Relaxed structures: ScIn2P2As

In ScIn2P2As, every As atom was replaced by Sb or Bi. Each began in the structure of ScIn2P2As, and the atoms and the lattice relaxed within its symmetry.

ScIn2P2Sb (P-6m2), held on the lattice of ScIn2P2As, relaxed in PBE+D3(BJ) (VASP):
{"group": "P-6m2", "cell": {"a": 4.437, "c": 9.558}, "sites": [["In", "2h", "1/3", "2/3", 0.1569], ["P", "2g", 0, 0, 0.2185], ["Sb", "1d", "1/3", "2/3", 0.5], ["Sc", "1b", 0, 0, 0.5]]}
